Relaxed structures from a DFT study of interstitial O at the (110) twin boundary in MnP-type NiSi

They can include metastable forms and reference structures, such as a clean host or a free molecule. Learned potentials proposed many of the starting structures, and made any amorphous part.

A bicrystal and its third vector (Ni72OSi72), relaxed in r2SCAN:
145
Lattice="5.5689 6.1081 0.001 -5.5689 6.1081 -0.0017 0.0061 -0.0014 25.1228" pbc="T T T"
Ni -0.311 5.522 0.004
Ni -0.314 11.638 0.007
Si -0.962 3.301 0.403
Si -0.963 9.417 0.415
Si -1.763 7 0.965
Si 3.801 7.005 0.98
Ni 0.385 1.612 1.34
Ni -2.46 4.823 1.301
Ni 3.114 4.826 1.309
Ni 0.387 7.722 1.331
Si -4.621 5.462 1.929
Si 0.959 5.467 1.922
Si 1.892 3.076 2.242
Si 1.886 9.184 2.238
Ni -0.347 3.76 2.715
Ni -0.347 9.865 2.741
Ni -3.113 6.891 2.86
Ni 2.457 6.898 2.875
Si -0.907 1.538 3.274
Si -0.914 7.634 3.252
Si -1.842 5.167 3.637
Si 3.725 5.17 3.645
Ni 0.35 5.917 4.147
Ni -2.445 2.948 4.189
Ni -5.224 5.923 4.163
Ni -2.439 9.056 4.202
Si 0.951 3.664 4.632
Si 0.942 9.788 4.661
Si -3.713 7.345 5.079
Si 1.865 7.338 5.098
Ni -0.334 1.968 5.525
Ni -0.375 8.091 5.476
Ni -3.119 5.095 5.576
Ni 2.456 5.084 5.585
Si -0.909 5.805 6.065
Si 4.656 5.799 6.094
Si -1.838 3.374 6.442
Si -1.856 9.478 6.511
Ni 0.353 4.07 6.912
Ni -2.433 7.216 6.984
Ni 3.153 7.195 7.008
Ni 0.314 10.187 7.037
Si 0.883 8.015 7.313
Si 0.917 1.815 7.441
Si 1.879 5.433 7.869
Si -3.669 5.475 7.91
Ni -0.35 6.109 8.307
Ni 2.512 9.421 8.344
Ni 2.399 3.225 8.382
Ni 5.285 6.197 8.365
Si -0.871 3.954 8.902
Si -0.852 10.067 9.043
Ni 1.71 7.298 9.149
Si -2.092 7.428 9.208
Si 3.841 7.625 9.314
Ni 0.38 2.201 9.72
O -0.803 8.449 9.825
Ni -2.398 5.302 9.935
Ni 3.181 5.327 9.862
Si -4.634 6.014 10.347
Si 0.845 5.926 10.53
Si 1.799 9.6 10.565
Si 1.857 3.645 10.655
Ni -0.331 4.224 11.311
Ni -3.172 7.488 11.284
Ni 2.461 7.477 11.421
Ni -0.207 10.501 11.425
Si -0.993 2.091 11.645
Si -1.017 8.315 11.586
Si -1.78 5.846 12.184
Si 3.797 5.821 12.227
Ni 0.348 0.567 12.638
Ni -2.438 3.64 12.556
Ni 3.107 3.626 12.589
Ni 0.304 6.722 12.618
Si 0.999 8.935 12.909
Si 0.969 2.798 13.011
Si -3.785 5.195 13.554
Si 1.776 5.229 13.568
Ni -0.367 4.514 13.936
Ni -3.112 7.392 13.928
Ni 2.462 7.412 13.94
Ni -0.381 10.628 13.962
Si -0.963 6.759 14.533
Si 4.628 6.778 14.544
Si -1.87 3.053 14.826
Si -1.883 9.15 14.833
Ni 0.361 2.368 15.344
Ni 0.353 8.468 15.28
Ni -2.453 5.323 15.463
Ni 3.121 5.336 15.465
Si 0.918 4.594 15.873
Si 0.913 10.693 15.875
Si -3.706 7.064 16.243
Si 1.85 7.069 16.231
Ni 2.456 3.186 16.795
Ni -0.337 6.31 16.757
Ni 5.236 6.311 16.764
Ni 2.45 9.289 16.783
Si -0.932 2.457 17.249
Si -0.92 8.564 17.228
Si -1.849 4.889 17.686
Si 3.727 4.888 17.688
Ni 0.351 4.155 18.127
Ni 0.354 10.265 18.128
Ni -2.431 7.148 18.179
Ni 3.13 7.147 18.173
Si -4.629 6.428 18.669
Si 0.936 6.428 18.662
Si 1.871 2.757 19.057
Si 1.87 8.866 19.054
Ni -0.325 2.038 19.548
Ni -0.326 8.145 19.542
Ni -3.115 5.027 19.6
Ni 2.454 5.026 19.594
Si -0.919 4.294 20.036
Si -0.917 10.403 20.036
Si -1.829 6.726 20.478
Si 3.738 6.725 20.476
Ni -5.214 6.001 20.932
Ni 0.354 6.002 20.927
Ni -2.429 2.873 20.962
Ni -2.427 8.982 20.963
Si 0.945 2.116 21.494
Si 0.943 8.226 21.489
Si -3.681 4.59 21.854
Si 1.889 4.592 21.851
Ni -0.318 3.848 22.259
Ni -0.318 9.958 22.263
Ni -3.121 6.817 22.393
Ni 2.448 6.819 22.393
Si -0.886 6.136 22.883
Si 4.683 6.137 22.888
Si -1.821 2.415 23.191
Si -1.82 8.522 23.194
Ni 0.337 1.777 23.824
Ni -2.388 4.671 23.786
Ni 3.182 4.67 23.787
Ni 0.338 7.884 23.819
Si 1.038 3.95 24.147
Si 1.034 10.061 24.153
Si -3.74 6.361 24.713
Si 1.833 6.362 24.71
Ni -3.083 8.578 25.116
Ni 2.485 8.581 25.113
